Relaxed surfaces of ScAl3N4 (Pmn21)

Miller indices refer to the conventional cell with roughly a = 6.5 Å, b = 5.6 Å, c = 5.0 Å. A slab's termination, or an adsorbate's site, needn't be the most stable one. Unless it was free, the lattice is the bulk crystal's, which may come from another functional.

A (010) slab (12 Al, 16 N and 4 Sc atoms), relaxed in r2SCAN:
32
Lattice="5.0283 0 0 0 6.4425 0 0 0 24.2806" pbc="T T F"
Sc 5.02 0 7.406
N 3.036 0 7.538
N 3.122 3.221 7.714
Al 4.877 3.221 7.96
Al 2.528 1.59 8.399
Al 2.528 4.852 8.399
N 0.611 1.655 8.479
N 0.611 4.787 8.479
N 3.115 1.493 10.232
N 3.115 4.95 10.232
Al 4.993 1.571 10.291
Al 4.993 4.871 10.291
N 0.603 0 11.081
Al 2.491 0 11.157
N 0.394 3.221 11.22
Sc 2.562 3.221 11.187
Sc 0.048 0 13.094
N 2.908 0 13.061
Al 5.005 3.221 13.123
N 3.117 3.221 13.199
Al 2.479 1.65 13.989
N 0.601 1.728 14.048
N 0.601 4.714 14.048
Al 2.479 4.793 13.989
N 3.126 1.566 15.801
N 3.126 4.877 15.801
Al 0.014 1.631 15.882
Al 0.014 4.812 15.882
Al 2.363 0 16.321
N 0.608 0 16.566
N 0.522 3.221 16.742
Sc 2.506 3.221 16.875

A (100) slab (12 Al, 16 N and 4 Sc atoms), relaxed in r2SCAN with the first 16 atoms held:
32
Lattice="5.0283 0 0 0 5.5731 0 0 0 26.2817" pbc="T T F"
Sc 0.052 0.911 10.671
N 2.913 0.883 10.671
N 0.598 4.475 10.671
Al 2.489 4.574 10.671
N 3.119 3.653 12.174
Al 2.491 1.883 12.28
Al 5.005 3.69 12.284
N 0.604 1.92 12.389
Al 5.003 0.999 13.892
N 3.112 1.098 13.892
N 0.399 4.69 13.892
Sc 2.567 4.663 13.892
N 0.604 1.92 15.396
Al 2.491 1.883 15.505
Al 5.005 3.69 15.501
N 3.119 3.653 15.61
Sc 2.552 4.624 7.368
N 3.126 0.972 7.522
N 0.52 4.695 7.53
Al 4.908 0.797 7.703
N 0.615 1.933 8.921
Al 2.499 1.865 9.033
Al 5.016 3.699 9.034
N 3.112 3.661 9.124
N 2.921 0.885 17.108
N 0.627 4.469 17.107
Sc 0.055 0.883 17.16
Al 2.512 4.588 17.161
Al 2.396 2.048 18.492
Al 4.926 3.5 18.503
N 3.161 3.667 18.631
N 0.645 1.907 18.81

A (110) slab (18 Al, 24 N and 6 Sc atoms), relaxed in r2SCAN:
48
Lattice="5.0283 0 0 0 8.5185 0 0 0 26.8145" pbc="T T F"
Sc 2.548 1.814 7.325
N 0.526 1.799 7.522
N 3.13 0.016 7.849
Al 4.912 0.185 8.015
N 0.62 4.801 8.597
Al 0.013 3.08 8.811
Al 2.378 4.751 8.817
N 3.128 3.078 8.905
N 0.6 7.772 9.419
Al 2.482 7.86 9.434
Al 5.007 6.031 9.802
N 3.12 6.113 9.77
Al 2.49 2.387 10.595
N 0.601 2.526 10.556
N 2.912 0.534 10.925
Sc 0.056 0.577 10.966
N 0.398 5.513 11.686
Sc 2.571 5.509 11.702
Al 5.01 3.633 11.94
N 3.113 3.527 11.978
Al 2.495 0.006 12.73
N 0.613 8.463 12.845
Al 5.008 6.727 13.134
N 3.116 6.8 13.219
N 0.602 2.928 13.595
Al 2.493 3.002 13.68
N 3.127 1.265 13.969
Al 5.01 1.204 14.085
N 0.599 6.201 14.836
Al 2.495 6.095 14.874
Sc 0.057 4.219 15.113
N 2.912 4.216 15.128
Sc 2.57 0.633 15.848
N 0.398 0.676 15.89
Al 5.004 7.341 16.22
N 3.115 7.202 16.259
N 0.606 3.616 17.045
Al 2.492 3.698 17.012
Al 4.997 1.868 17.38
N 3.114 1.957 17.396
N 0.614 6.65 17.91
Al 4.892 4.977 17.998
Al 2.527 6.648 18.004
N 3.134 4.927 18.217
Al 2.397 1.025 18.799
N 0.616 1.194 18.965
N 3.04 7.929 19.292
Sc 0.034 7.914 19.489

A (120) slab (30 Al, 40 N and 10 Sc atoms), relaxed in r2SCAN:
80
Lattice="5.0283 0 0 0 14.0386 0 0 0 27.1334" pbc="T T F"
N 3.142 1.112 7.547
Al 4.906 1.273 7.733
N 0.634 2.888 7.674
Al 2.402 2.736 7.809
N 3.131 6.816 8.116
Sc 2.578 8.708 8.206
Al 4.915 6.918 8.301
N 0.509 8.637 8.353
Sc 0.033 12.067 8.587
N 3.023 12.114 8.691
Al 2.527 13.941 8.84
N 0.603 0.009 8.863
N 3.115 3.837 9.113
Al 5.006 3.768 9.163
N 0.601 5.55 9.309
Al 2.492 5.611 9.362
Al 5.019 9.299 10.046
N 3.114 9.319 10.117
Al 2.511 11.122 10.203
N 0.6 11.062 10.266
N 3.102 0.627 10.544
Al 4.999 0.713 10.556
N 0.39 2.63 10.778
Sc 2.582 2.623 10.776
N 2.911 6.25 11.175
Sc 0.051 6.274 11.226
Al 2.494 8.126 11.456
N 0.602 8.252 11.477
N 3.111 11.909 11.802
Al 4.994 11.834 11.858
N 0.594 13.621 11.923
Al 2.484 13.658 12.005
Al 5.004 3.352 12.537
N 3.109 3.391 12.628
Al 2.491 5.186 12.726
N 0.603 5.1 12.817
N 3.115 8.727 13.139
Al 4.999 8.856 13.139
N 0.393 10.726 13.398
Sc 2.555 10.706 13.374
N 2.907 0.356 13.735
Sc 0.041 0.376 13.76
Al 2.484 2.226 13.994
N 0.601 2.355 13.994
N 3.118 5.982 14.316
Al 5.006 5.896 14.408
N 0.595 7.691 14.506
Al 2.49 7.73 14.596
Al 4.999 11.462 15.128
N 3.108 11.5 15.21
N 0.597 13.211 15.331
Al 2.48 13.287 15.275
N 3.116 2.83 15.656
Al 5.008 2.956 15.677
Sc 2.566 4.808 15.908
N 0.397 4.832 15.959
Sc 0.068 8.459 16.357
N 2.904 8.452 16.356
Al 2.485 10.369 16.577
N 0.588 10.455 16.589
N 3.115 0.02 16.868
Al 5.026 13.999 16.93
N 0.6 1.763 17.016
Al 2.505 1.783 17.088
N 3.115 5.532 17.825
Al 5.006 5.471 17.772
N 0.601 7.245 18.021
Al 2.492 7.314 17.971
N 3.118 11.073 18.27
Al 0.013 11.18 18.293
N 0.509 13.007 18.442
Sc 2.547 13.054 18.546
N 3.023 2.445 18.78
Al 2.401 4.164 18.833
Sc 0.064 2.374 18.927
N 0.617 4.266 19.017
Al 4.916 8.346 19.324
Al 2.392 9.809 19.401
N 3.149 8.194 19.459
N 0.628 9.97 19.586
